Relaxed structures: amorphous SiO2/HfO2 with an oxide layer of 75% Nd and 25% W

Each slab has the added oxide between SiO2 below and HfO2 above. Learned potentials melted, quenched and relaxed it. DFT then relaxed only its middle, for up to 12 steps.

A slab (Hf24Nd6O111Si24W2), relaxed in r2SCAN:
167
Lattice="10.5 0 0 0 10.5 0 0 0 30" pbc="T T F"
O 6.755 5.609 5.462
O 3.919 6.022 5.453
O 9.316 6.219 5.47
O 10.026 8.776 5.469
O 8.464 3.611 5.637
O 1.366 6.71 5.635
O 8.96 0.891 5.851
Si 8.218 5.173 6.036
Si 10.4 7.28 6.037
O 2.693 2.35 6.149
Si 5.292 5.45 6.136
O 5.055 3.831 6.203
O 0.951 0.298 6.317
Si 9.948 10.167 6.319
Si 2.692 6.386 6.487
Si 8.991 2.382 6.556
O 4.995 1.237 6.844
Si 4.161 2.634 6.821
O 0.071 2.704 6.828
Si 1.38 1.749 6.915
O 3.12 7.67 7.381
O 5.401 6.365 7.503
O 5.299 9.043 7.455
O 2.547 5.173 7.58
O 8.339 5.241 7.655
O 10.437 7.407 7.667
O 9.418 9.768 7.817
O 8.08 2.36 7.91
Si 5.199 0.071 7.97
Si 4.609 7.704 8.038
O 3.86 3.095 8.343
O 1.715 1.569 8.478
O 6.625 0.3 8.678
Si 9.597 8.398 8.667
O 3.906 0.121 8.948
Si 3.162 4.442 8.908
O 8.208 7.57 8.936
Si 8.342 5.941 9.096
Si 7.56 1.517 9.154
O 4.875 7.541 9.642
Si 2.738 1.045 9.727
O 9.706 5.4 9.829
O 6.906 5.65 9.782
O 1.858 4.509 9.925
O 4.298 5.064 9.877
O 8.832 0.926 9.962
O 10.313 8.582 10.075
O 6.778 2.504 10.174
Si 5.473 6.161 10.317
O 3.198 2.229 10.713
Si 0.396 4.701 10.722
O 2.002 10.43 10.723
Si 8.924 0.616 11.528
O 0.066 3.378 11.508
Si 9.743 8.487 11.586
Si 7.117 2.927 11.703
O 8.543 9.564 11.777
O 7.783 4.326 11.928
O 0.896 5.792 11.915
O 5.434 6.052 11.908
O 10.438 0.749 12.099
Nd 3.522 4.091 12.064
O 9.184 7.066 12.088
Si 1.346 10.327 12.201
O 8.046 1.697 12.353
O 0.604 8.835 12.449
O 5.644 2.848 12.504
O 2.075 0.432 13.477
Nd 7.194 5.788 13.476
W 10.477 6.35 13.481
Nd 0.089 2.486 13.681
O 1.993 3.733 13.783
O 9.687 4.83 13.895
O 3.69 5.828 13.883
Si 5.793 2.696 14.175
O 7.066 3.626 14.44
O 1.349 6.648 14.495
O 9.164 7.34 14.527
O 5.857 1.14 14.572
O 4.356 3.294 14.651
O 3.578 8.464 14.784
O 8.34 9.849 14.878
Si 2.815 3.587 15.176
Nd 3.674 0.173 15.442
W 3.43 6.788 15.364
O 9.18 1.981 15.549
Si 9.035 8.596 15.604
O 2.292 2.204 15.833
O 7.603 5.559 15.934
Hf 7.308 0.624 16.035
O 5.034 6.52 16.107
O 10.497 8.925 16.145
Hf 8.469 3.757 16.235
O 2.699 4.838 16.204
O 10.428 4.376 16.459
O 6.754 2.498 16.691
O 2.24 7.266 16.844
O 7.951 8.191 16.792
O 5.698 10.107 16.76
Hf 6.815 6.687 17.346
O 2.485 10.395 17.397
Hf 1.123 5.543 17.627
Nd 0.985 2.03 17.732
Hf 1.136 8.897 17.804
O 7.761 0.496 18.113
O 8.411 3.604 18.255
O 0.041 7.126 18.367
O 5.34 7.736 18.389
O 0.032 0.064 18.454
Hf 6.653 2.352 18.705
Hf 6.171 9.617 18.755
O 5.224 3.677 18.896
O 0.635 4.031 18.881
O 2.777 5.669 19.027
O 7.762 6.302 18.998
O 5.318 0.876 19.298
O 2.719 2.366 19.327
O 2.413 8.526 19.425
O 7.817 9.066 19.797
Nd 3.131 0.195 19.881
Hf 9.1 0.257 19.9
Hf 3.623 4.081 19.87
Hf 3.976 7.313 19.858
Hf 9.178 7.343 19.943
Hf 9.446 3.695 19.983
O 7.904 2.079 20.247
O 10.42 1.958 20.417
O 4.933 9.075 20.446
O 10.247 9.071 20.507
O 4.868 5.633 20.558
O 10.003 5.585 20.559
O 3.818 0.312 22.1
O 9.069 0.317 22.098
O 3.822 3.813 22.1
O 9.072 3.818 22.099
O 3.824 7.318 22.103
O 9.075 7.31 22.101
O 1.093 0.312 22.294
O 6.343 0.313 22.297
O 1.097 3.813 22.296
O 6.347 3.814 22.294
O 1.102 7.312 22.294
O 6.349 7.311 22.296
Hf 5.229 2.063 22.584
Hf 10.479 2.063 22.581
Hf 5.233 5.562 22.585
Hf 10.481 5.563 22.584
Hf 5.23 9.061 22.585
Hf 10.482 9.06 22.581
Hf 2.564 0.311 23.683
Hf 7.814 0.313 23.682
Hf 2.564 3.81 23.684
Hf 7.816 3.813 23.684
Hf 2.568 7.311 23.685
Hf 7.818 7.311 23.684
O 9.106 2.065 24.05
O 9.108 9.065 24.049
O 1.415 2.06 24.11
O 3.856 2.062 24.052
O 6.666 2.064 24.111
O 1.418 5.562 24.114
O 3.859 5.56 24.053
O 6.669 5.562 24.113
O 9.11 5.562 24.056
O 1.417 9.06 24.11
O 3.859 9.063 24.058
O 6.668 9.061 24.111

A slab (Hf24Nd6O111Si24W2), relaxed in r2SCAN:
167
Lattice="10.5 0 0 0 10.5 0 0 0 30" pbc="T T F"
O 10.09 9.16 5.312
O 9.346 1.275 5.396
O 10.116 6.56 5.381
O 9.196 4.045 5.527
O 2.081 8.043 5.621
Si 0.441 7.893 5.893
O 7.469 5.895 6.062
Si 9.2 10.285 6.088
Si 9.087 5.543 6.173
O 4.703 9.292 6.211
O 7.614 9.796 6.184
Si 9.341 2.633 6.317
O 5.853 1.203 6.378
O 4.55 5.86 6.368
Si 3.198 8.731 6.693
Si 6.062 10.117 6.723
O 5.995 3.833 6.839
Si 6.083 5.442 6.835
O 0.166 2.857 7.219
Si 6.465 2.39 7.321
O 8.076 2.392 7.296
O 2.293 9.936 7.288
O 0.282 7.858 7.535
O 10.027 10.475 7.493
O 1.754 5.787 7.636
Si 3.392 6.002 7.569
O 9.614 5.577 7.749
O 3.493 7.612 7.846
Si 1.002 10.329 8.187
O 6.267 6.156 8.278
Si 0.398 6.431 8.345
O 6.15 9.936 8.34
O 3.85 4.76 8.539
O 1.461 1.271 8.768
O 6.029 2.026 8.839
Si 0.568 2.601 8.761
Si 6.376 7.741 8.939
O 1.442 3.815 9.351
O 9.71 2.677 9.601
O 7.86 7.778 9.592
O 0.927 9.441 9.593
Si 2.884 4.372 9.773
O 0.278 6.504 9.915
O 5.237 7.922 10.041
Si 6.305 1.408 10.377
O 3.719 3.254 10.46
O 5.708 10.447 10.675
O 2.59 5.622 10.786
O 7.875 1.513 10.857
Si 9.161 2.465 11.091
Si 0.596 9.116 11.135
Si 1.187 6.258 11.238
Si 8.217 7.915 11.203
O 9.514 8.884 11.33
Si 5.459 8.988 11.307
O 5.562 2.182 11.617
O 1.392 7.785 11.774
O 10.443 1.889 11.918
Si 4.036 2.604 11.868
O 8.726 3.831 11.871
O 8.563 6.483 11.884
O 6.911 8.511 11.912
O 2.776 1.605 12.075
O 1.216 10.19 12.178
O 0.381 5.338 12.289
O 4.23 8.885 12.293
Si 1.278 1.274 12.62
Si 9.247 5.201 12.598
O 4.024 3.655 13.08
Nd 2.727 8.827 13.897
O 1.268 1.563 14.195
O 9.043 5.113 14.198
O 0.195 9.28 14.408
Si 4.808 3.696 14.502
O 6.928 9.285 14.494
O 5.926 4.866 14.609
O 4.237 10.255 14.93
O 5.551 2.332 14.975
O 4.343 7.706 15.118
Nd 7.664 3.44 15.501
Nd 1.171 3.783 15.535
O 1.207 6.086 15.466
W 5.589 9.113 15.54
O 3.611 4.008 15.574
O 9.625 1.423 15.774
W 0.142 10.427 15.769
Nd 9.833 6.729 16.105
O 1.846 10.459 16.307
Nd 4.873 5.888 16.544
Nd 3.909 1.455 16.649
O 9.601 4.404 16.798
O 6.316 7.758 16.789
O 9.832 9.238 16.902
O 5.821 10.222 17.025
O 6.351 4.11 17.151
O 2.063 2.868 17.38
O 3.799 0.127 18.605
O 8.192 7.771 18.6
O 4.298 7.948 18.62
Hf 6.395 8.828 18.577
O 4.494 2.646 18.695
O 0.963 5.129 18.74
O 4.239 5.181 18.74
O 0.906 7.832 18.669
Hf 9.59 4.087 18.832
O 7.924 10.248 18.8
O 7.854 5.206 18.914
O 0.908 10.35 18.875
O 8.065 2.648 19.063
Hf 2.614 3.788 19.08
Hf 2.595 9.046 19.116
Hf 9.711 9.129 19.084
Hf 6.24 3.809 19.156
O 0.267 2.69 19.568
Hf 4.38 1.181 20.244
Hf 7.695 1.053 20.296
Hf 0.924 6.469 20.289
Hf 4.387 6.533 20.276
Hf 7.975 6.569 20.33
O 6.197 7.597 20.253
Hf 0.996 1.119 20.387
O 2.677 2.331 20.478
O 6.094 2.312 20.583
O 2.648 7.63 20.58
O 9.712 7.734 20.609
O 6.034 10.295 20.588
O 9.604 0.08 20.741
O 9.669 5.134 20.715
O 2.61 5.11 20.778
O 6.038 5.109 20.765
O 2.672 10.276 20.817
O 0.865 1.006 22.432
O 4.377 1.001 22.437
O 7.877 1.005 22.434
O 0.86 6.254 22.429
O 4.376 6.251 22.431
O 7.864 6.256 22.432
O 0.866 3.73 22.623
O 4.368 3.725 22.621
O 7.866 3.729 22.625
O 0.871 8.98 22.619
O 4.373 8.978 22.624
O 7.872 8.979 22.629
Hf 2.617 4.844 22.91
Hf 6.117 4.848 22.915
Hf 9.615 4.848 22.913
Hf 2.622 10.097 22.916
Hf 6.124 10.096 22.918
Hf 9.621 10.101 22.916
Hf 0.866 2.263 24.014
Hf 4.369 2.263 24.016
Hf 7.869 2.263 24.015
Hf 0.868 7.514 24.009
Hf 4.371 7.51 24.013
Hf 7.87 7.511 24.017
O 2.619 0.972 24.383
O 6.125 0.973 24.387
O 9.622 0.972 24.39
O 2.618 3.413 24.441
O 6.115 3.414 24.444
O 9.616 3.415 24.442
O 2.618 6.221 24.375
O 6.119 6.221 24.389
O 9.615 6.222 24.385
O 2.619 8.661 24.441
O 6.119 8.663 24.446
O 9.624 8.664 24.442

A slab (Hf24Nd6O111Si24W2), relaxed in r2SCAN:
167
Lattice="10.5 0 0 0 10.5 0 0 0 30" pbc="T T F"
O 8.869 8.301 5.425
O 10.175 5.834 5.546
O 0.759 0.532 5.683
O 0.396 3.266 5.728
O 6.502 7.397 5.672
O 6.655 10.052 5.675
O 6.299 2.237 5.811
O 8.28 4 5.827
O 0.887 8.255 5.987
Si 10.03 7.358 6.113
Si 7.415 8.677 6.069
Si 9.808 4.388 6.221
O 5.803 4.938 6.224
Si 6.811 3.659 6.418
Si 0.844 1.93 6.533
Si 6.358 0.833 6.656
Si 0.954 9.727 6.668
Si 6.037 6.415 6.867
O 2.39 1.992 7.096
O 2.43 9.941 7.336
O 4.859 0.7 7.372
O 4.779 7.23 7.509
O 7.738 0.859 7.555
O 10.222 1.77 7.733
O 9.678 7.114 7.676
O 7.6 8.695 7.712
O 10.159 9.803 7.69
Si 3.263 0.778 7.807
O 9.866 4.404 7.835
O 6.827 3.411 8.015
O 7.197 6.24 8.026
Si 9.21 0.554 8.202
Si 8.287 7.394 8.444
O 2.878 5.903 8.577
O 4.265 3.652 8.834
O 1.567 3.796 8.942
Si 3.914 7.117 8.852
Si 0.018 4.113 9.231
O 3.069 8.452 9.247
Si 2.96 4.462 9.348
O 3.437 0.681 9.393
Si 5.879 3.342 9.357
O 8.745 0.561 9.777
O 6.299 1.839 9.99
O 10.058 2.805 10.033
O 8.572 7.48 10.033
O 4.83 6.81 10.121
Si 3.032 9.788 10.127
O 10.085 5.342 10.184
O 6.18 4.348 10.546
O 1.512 10.205 10.56
Si 7.597 1.236 10.757
O 2.818 4.409 11.035
Si 9.513 6.574 11.032
O 4.011 9.664 11.406
Si 9.864 2.553 11.595
O 8.258 2.424 11.731
O 7.255 0.046 11.818
O 0.225 7.218 11.83
Si 1.375 0.564 11.916
Nd 5.725 5.998 11.91
O 2.321 1.928 12.05
O 10.374 1.102 12.12
Si 2.048 3.534 12.213
O 8.356 6.137 12.228
O 0.383 3.653 12.309
O 5.968 8.5 12.714
Si 4.337 8.857 12.764
O 3.675 7.4 12.883
Si 7.244 9.504 13.025
O 1.758 9.942 13.002
O 8.54 8.513 13.265
O 2.53 4.318 13.568
Nd 1.537 6.704 13.554
Si 8.675 6.915 13.671
O 5.126 4.929 14.065
O 4.062 9.825 14.057
O 9.971 6.415 14.427
O 7.074 10.084 14.52
O 3.992 2.28 14.633
O 7.454 6.712 14.783
W 2.251 10.099 14.847
O 0.883 0.772 15.008
W 3.961 3.986 15.065
O 7.468 2.203 15.248
O 1.76 8.491 15.393
Nd 7.494 4.295 15.888
Hf 7.493 8.502 15.925
Nd 5.565 1.032 15.984
Nd 9.415 1.278 16.048
O 2.654 4.585 16.22
O 3.14 0.268 16.254
O 9.097 9.468 16.419
O 5.211 3.813 16.467
O 5.854 9.292 16.566
O 9.452 3.527 16.744
O 6.931 2.611 18.026
O 7.597 7.959 17.989
O 0.143 0.473 18.11
Nd 2.355 9.527 18.192
O 7.583 0.104 18.331
O 4.616 0.441 18.252
Hf 2.39 4.534 18.335
O 7.609 5.163 18.258
O 0.598 5.61 18.262
O 4.18 5.564 18.343
O 0.475 8.276 18.297
O 4.189 8.247 18.359
Hf 9.291 9.331 18.548
Hf 9.621 4.214 18.595
Hf 5.883 9.297 18.634
Hf 5.663 4.048 18.734
O 3.745 3.057 18.786
O 0.977 3.125 18.871
Hf 0.387 1.459 19.832
Hf 7.462 1.526 19.762
O 9.16 2.65 19.801
Hf 7.603 6.651 19.79
Hf 4.216 1.456 19.885
Hf 0.598 6.938 19.854
Hf 4.083 6.895 19.873
O 9.211 7.913 20.049
O 2.304 0.55 20.105
O 5.976 7.87 20.099
O 2.328 7.966 20.094
O 2.35 5.404 20.238
O 9.321 0.121 20.299
O 5.822 2.7 20.267
O 5.884 5.368 20.307
O 9.355 5.411 20.297
O 5.864 0.11 20.352
O 0.577 1.309 21.963
O 4.081 1.304 21.963
O 7.585 1.308 21.967
O 0.581 6.56 21.976
O 4.083 6.555 21.972
O 7.588 6.557 21.971
O 0.584 4.033 22.171
O 4.081 4.028 22.161
O 7.586 4.031 22.166
O 0.585 9.28 22.163
O 4.086 9.278 22.157
O 7.589 9.28 22.161
Hf 2.335 10.395 22.443
Hf 5.837 10.395 22.446
Hf 9.336 10.399 22.449
Hf 2.334 5.146 22.459
Hf 5.833 5.146 22.452
Hf 9.335 5.149 22.46
Hf 4.081 2.557 23.549
Hf 0.583 2.557 23.553
Hf 7.583 2.56 23.553
Hf 0.586 7.813 23.558
Hf 4.087 7.811 23.553
Hf 7.588 7.811 23.554
O 2.331 1.264 23.914
O 5.833 1.264 23.919
O 9.333 1.267 23.924
O 2.335 6.518 23.929
O 5.838 6.515 23.924
O 9.335 6.519 23.933
O 2.335 3.706 23.986
O 5.83 3.706 23.976
O 9.333 3.708 23.985
O 2.338 8.96 23.977
O 5.837 8.958 23.975
O 9.337 8.963 23.981

A slab (Hf24Nd6O111Si24W2), relaxed in r2SCAN:
167
Lattice="10.5 0 0 0 10.5 0 0 0 30" pbc="T T F"
O 4.819 0.511 5.386
O 2.461 5.691 5.549
O 5.513 8.206 5.538
O 10.147 10.12 5.626
O 2.208 0.648 5.714
O 3.628 3.132 5.74
O 5.112 5.533 5.726
O 7.657 6.452 5.691
O 1.726 8.403 5.653
O 7.354 10.024 5.654
O 10.402 6.494 5.92
Si 5.764 9.775 5.981
Si 3.611 1.467 6.062
Si 6.106 6.777 6.13
Si 1.202 9.896 6.132
Si 3.704 4.766 6.152
Si 1.471 6.856 6.187
Si 8.765 9.824 6.47
Si 8.962 6.721 6.662
O 8.879 8.307 7.066
O 5.441 9.821 7.588
O 8.666 0.412 7.66
O 3.866 1.414 7.663
O 6.324 6.992 7.735
O 1.096 9.805 7.737
O 8.414 3.063 7.808
O 3.632 4.993 7.773
O 1.766 6.825 7.796
O 8.94 5.704 7.941
Si 5.03 0.634 8.479
O 6.371 1.542 8.53
Si 7.987 1.631 8.457
Si 3.048 6.274 8.617
Si 8.961 4.293 8.738
O 4.09 7.516 8.816
O 0.831 1.397 9.02
O 0.04 3.918 9.098
Si 5.699 7.51 9.108
Si 0.956 10.245 9.277
O 4.523 0.304 9.934
Si 0.496 2.631 9.894
O 8.592 1.704 9.986
O 2.634 5.654 10.041
O 6.27 8.805 9.987
O 10.042 9.819 9.953
O 8.229 4.411 10.177
O 6.475 6.5 10.158
O 2.116 9.841 10.235
Si 7.046 7.775 11.055
O 8.605 8.098 11.17
Si 4.691 0.957 11.41
O 6.25 1.402 11.422
O 3.677 2.232 11.402
O 1.042 2.698 11.352
Si 9.518 9.421 11.439
Si 7.837 1.454 11.467
Si 2.767 5.825 11.665
Si 7.953 4.349 11.795
O 4.261 6.457 11.939
O 8.5 0.098 11.998
O 6.473 4.841 12.201
O 1.69 6.818 12.235
Nd 2.53 8.886 12.226
Si 2.455 2.844 12.26
O 8.205 2.798 12.278
O 2.713 4.402 12.397
O 6.493 7.519 12.544
O 0.147 9.239 12.549
O 9.071 5.173 12.605
O 4.265 10.481 12.6
Si 5.633 6.13 12.799
O 2.24 2.163 13.683
O 0.245 3.906 14.218
Si 9.549 5.045 14.165
O 5.343 5.942 14.328
O 2.377 9.203 14.497
O 5.428 1.917 14.661
O 9.972 6.492 14.706
Nd 3.663 0.682 14.861
Nd 0.263 8.594 14.886
O 8.368 4.599 15.193
W 1.468 3.278 15.527
O 2.982 4.158 15.584
Nd 7.019 2.691 15.829
O 8.392 8.86 15.904
O 8.889 1.063 16.015
O 1.739 1.606 16.111
Nd 4.558 5.878 16.375
Nd 8.431 6.458 16.739
O 0.628 4.019 16.902
O 6.521 0.51 17.018
O 6.024 4.333 17.028
O 6.207 7.393 17.03
O 0.117 7.806 17.025
W 8.217 10.252 16.994
O 9.611 10.182 18.232
O 9.918 5.821 18.666
O 2.025 5.912 18.7
O 7.345 9.4 18.729
O 4.737 9.467 18.749
O 4.763 2.4 18.76
O 7.278 2.45 18.789
O 9.994 2.452 18.813
O 4.733 5.944 18.765
Hf 0.771 7.539 18.834
O 1.752 9.465 18.832
O 1.985 2.425 18.85
O 7.319 5.936 18.871
Hf 5.929 7.703 19.017
Hf 5.854 0.713 19.118
Hf 0.722 0.806 19.148
Hf 0.67 4.149 19.068
Hf 5.956 4.153 19.08
O 9.731 7.854 20.155
Hf 3.365 2.453 20.318
Hf 8.607 2.474 20.318
Hf 3.329 5.95 20.314
Hf 8.638 5.957 20.342
Hf 3.285 9.408 20.279
Hf 8.579 9.498 20.37
O 4.473 4.192 20.533
O 4.445 7.699 20.512
O 4.423 0.67 20.576
O 9.77 0.653 20.601
O 9.748 4.213 20.581
O 7.177 0.67 20.728
O 1.937 4.22 20.736
O 1.942 7.648 20.729
O 1.931 0.703 20.779
O 7.232 4.19 20.765
O 7.228 7.75 20.76
O 3.091 2.444 22.424
O 8.343 2.445 22.442
O 3.086 5.943 22.423
O 8.338 5.948 22.441
O 3.092 9.457 22.425
O 8.347 9.454 22.442
O 0.561 2.444 22.628
O 5.817 2.447 22.634
O 0.558 5.943 22.625
O 5.813 5.948 22.628
O 0.564 9.446 22.63
O 5.818 9.449 22.633
Hf 1.678 0.696 22.91
Hf 6.933 0.698 22.927
Hf 1.674 4.194 22.907
Hf 6.929 4.197 22.924
Hf 1.673 7.695 22.906
Hf 6.928 7.697 22.925
Hf 4.338 2.446 24.015
Hf 9.595 2.442 24.024
Hf 4.337 5.946 24.012
Hf 9.592 5.942 24.024
Hf 4.341 9.449 24.013
Hf 9.597 9.444 24.025
O 0.244 0.694 24.445
O 3.047 0.701 24.385
O 5.487 0.696 24.447
O 8.301 0.697 24.403
O 0.24 4.193 24.442
O 3.044 4.198 24.381
O 5.483 4.199 24.442
O 8.297 4.196 24.398
O 0.24 7.691 24.44
O 3.044 7.698 24.375
O 5.483 7.697 24.443
O 8.298 7.697 24.398

A slab (Hf24Nd6O111Si24W2), relaxed in r2SCAN:
167
Lattice="10.5 0 0 0 10.5 0 0 0 30" pbc="T T F"
O 3.032 5.545 5.323
O 3.666 2.724 5.4
O 1.016 7.548 5.358
O 10.329 9.98 5.549
O 8.821 7.913 5.625
O 6.169 8.656 5.748
O 4.324 0.111 5.785
O 1.853 0.997 5.931
O 9.912 2.078 6.045
O 6.963 6.157 5.988
Si 2.386 6.914 6.005
O 3.54 8.05 5.986
Si 10.304 8.427 6.027
Si 3.625 4.202 6.09
Si 3.38 1.358 6.252
Si 7.364 7.682 6.292
Si 4.714 9.126 6.329
Si 0.332 0.782 6.367
O 7.902 3.769 6.477
O 5.187 4.408 6.457
O 10.488 4.592 6.769
Si 6.7 4.818 6.834
Si 9.413 3.357 6.912
O 2.556 3.998 7.313
O 1.871 6.428 7.489
Si 1.29 4.928 7.725
O 10.494 8.426 7.657
O 3.558 1.579 7.859
O 7.48 7.823 7.891
O 4.841 9.188 7.931
O 0.295 0.471 7.97
O 6.757 5.049 8.445
O 9.469 2.91 8.473
Si 10.331 9.633 8.746
O 4.723 3.605 9.073
O 0.871 4.577 9.239
Si 4.016 2.074 9.297
Si 7.795 8.312 9.368
Si 5.214 9.785 9.442
O 6.773 9.51 9.543
O 9.067 9.309 9.612
O 5.071 0.888 9.658
Si 5.943 4.438 9.736
Si 10.173 3.604 9.774
O 0.843 10.062 10.044
O 2.683 1.799 10.226
O 8.287 7.005 10.157
O 0.144 2.287 10.585
O 9.177 4.548 10.634
O 5.524 5.752 10.601
Si 1.295 1.076 10.741
O 6.64 3.399 10.793
O 4.725 9.025 10.814
Si 8.787 5.978 11.31
O 10.057 6.628 12.102
O 7.263 8.899 12.069
Nd 9.699 9.39 12.148
Si 5.915 5.86 12.198
Si 5.674 8.795 12.174
O 1.061 0.707 12.258
O 7.547 5.845 12.321
Si 6.327 3.12 12.405
O 5.326 1.834 12.55
O 0.88 4.34 12.594
O 5.34 7.264 12.769
O 5.462 4.463 12.877
Si 0.471 5.723 13.242
O 7.622 2.929 13.319
O 9.052 0.479 13.428
Nd 10.238 2.493 13.406
O 5.076 9.757 13.378
Si 4.993 0.859 13.824
O 1.556 6.69 13.91
O 10.393 8.848 14.195
O 3.547 1.262 14.417
O 9.83 5.292 14.381
O 6.098 1.006 14.974
O 0.972 1.178 14.951
Hf 9.666 0.005 15.32
O 7.565 4.635 15.426
Hf 1.235 8.024 15.394
Si 2.43 0.738 15.494
Hf 7.253 2.594 15.512
O 9.06 1.962 15.648
Nd 6.283 8.441 15.592
O 2.695 9.59 15.551
O 5.002 6.16 15.675
W 8.974 5.588 16.065
O 8.133 9.575 16.148
O 10.402 6.88 16.413
O 7.865 6.912 16.663
O 0.409 9.518 16.668
O 3.133 4.357 16.886
O 2.589 1.292 17.044
O 2.614 7.141 16.975
W 3.978 5.897 17.062
O 9.611 4.367 17.184
O 6.511 2.795 17.293
O 5.169 8.354 17.462
Nd 2.767 9.351 18.007
Nd 9.325 8.61 18.059
Hf 2.34 2.866 18.496
O 4.963 5.449 18.547
O 1.128 4.467 18.93
O 0.396 1.915 18.985
O 7.851 4.763 19.005
O 7.492 9.741 19.016
O 4.453 10.477 19.025
O 4.271 2.878 19.143
Hf 9.713 3.631 19.138
Hf 6.307 3.357 19.162
O 0.877 9.272 19.312
Hf 5.688 8.878 19.37
O 8.257 2.242 19.463
O 3.679 7.649 19.73
O 9.371 7.109 19.799
O 2.384 1.979 20.345
Nd 1.061 6.409 20.329
O 6.33 7.249 20.36
Hf 0.933 0.446 20.469
Hf 7.72 0.626 20.521
Hf 7.925 5.996 20.543
Hf 4.234 1.171 20.59
O 6.119 1.969 20.641
Hf 4.509 6.044 20.561
O 9.656 4.684 20.946
O 6.123 4.739 20.983
O 2.821 5.089 21.012
O 9.557 10.371 21.027
O 6.017 10.009 21.088
O 2.705 10.14 21.089
O 0.895 0.792 22.672
O 4.403 0.794 22.667
O 7.905 0.788 22.676
O 0.892 6.04 22.673
O 4.401 6.039 22.669
O 7.897 6.038 22.672
O 0.896 3.515 22.861
O 4.399 3.518 22.862
O 7.896 3.511 22.862
O 0.9 8.767 22.864
O 4.404 8.769 22.852
O 7.906 8.764 22.864
Hf 2.646 4.635 23.154
Hf 6.15 4.636 23.156
Hf 9.645 4.634 23.154
Hf 2.653 9.887 23.151
Hf 6.157 9.887 23.151
Hf 9.653 9.887 23.162
Hf 4.4 7.304 24.246
Hf 0.898 2.051 24.253
Hf 4.4 2.052 24.251
Hf 7.898 2.05 24.257
Hf 0.897 7.301 24.253
Hf 7.899 7.299 24.254
O 2.654 0.763 24.618
O 6.15 0.763 24.62
O 9.653 0.762 24.633
O 2.648 6.015 24.619
O 6.15 6.013 24.625
O 9.647 6.01 24.625
O 2.647 3.204 24.681
O 6.148 3.204 24.686
O 9.647 3.202 24.682
O 2.653 8.454 24.675
O 6.148 8.455 24.676
O 9.65 8.452 24.689
